Relaxed structures: P63/mmc Mg(0001) on P4/mmm CoPt(101)

3 cells of Mg(0001) on 2 of CoPt(101), with [01-10] along [1-1-1]; the film is strained by −1.8% and −3.0% in the plane and +1.2% along its normal. The learned potential PET-MAD placed the film on the substrate, for up to three pairs of terminations. DFT then relaxed up to 6 Å on each side of the interface, with the rest of the substrate held and the rest of the film rigid, and the same atoms of each slab alone.

The interface (Co12Mg15Pt12), relaxed in r2SCAN+rVV10:
39
Lattice="2.6719 4.573 0 -2.6719 4.573 0 0 0 38.4" pbc="T T F"
Co 0 1.34 7.458
Pt -1.336 3.627 7.458
Pt 1.336 3.627 7.458
Co 0 5.913 7.458
Co 0 2.901 9.626
Pt -1.336 5.188 9.626
Pt 1.336 5.188 9.626
Co 0 7.474 9.626
Co 0 4.463 11.795
Pt -1.336 6.749 11.795
Pt 1.336 6.749 11.795
Co 0 9.036 11.795
Co -0.002 1.424 13.916
Co -0.004 6.004 13.931
Pt -1.342 3.72 13.973
Pt 1.327 3.722 13.968
Pt -1.323 5.36 16.082
Pt 1.338 5.351 16.082
Co 0.008 3.013 16.159
Co 0.011 7.602 16.161
Co -2.654 4.588 18.1
Co -0.032 4.476 18.184
Pt 1.318 6.836 18.436
Pt -1.32 6.865 18.446
Mg -0.023 5.599 20.515
Mg -0.02 8.488 20.494
Mg -0.014 2.507 20.643
Mg -0.94 4.045 23.151
Mg 1.735 5.548 23.15
Mg -0.927 7.086 23.191
Mg -0.044 2.514 25.766
Mg -0.044 5.562 25.766
Mg -0.045 8.611 25.766
Mg -0.944 4.037 28.388
Mg 1.728 5.561 28.388
Mg -0.944 7.085 28.388
Mg -0.042 2.513 31.034
Mg -0.043 5.561 31.034
Mg -0.043 8.61 31.034

The strained slab of P63/mmc Mg(0001) alone (Mg15), relaxed in r2SCAN+rVV10:
15
Lattice="2.6719 4.573 0 -2.6719 4.573 0 0 0 24" pbc="T T F"
Mg -0.044 2.51 6.735
Mg -0.045 5.56 6.742
Mg -0.044 8.609 6.739
Mg -0.959 4.036 9.38
Mg 1.714 5.561 9.381
Mg -0.959 7.085 9.385
Mg -0.048 2.512 11.997
Mg -0.048 5.56 11.997
Mg -0.048 8.609 11.997
Mg -0.947 4.035 14.619
Mg 1.725 5.559 14.619
Mg -0.947 7.083 14.619
Mg -0.046 2.51 17.265
Mg -0.046 5.559 17.265
Mg -0.046 8.608 17.265
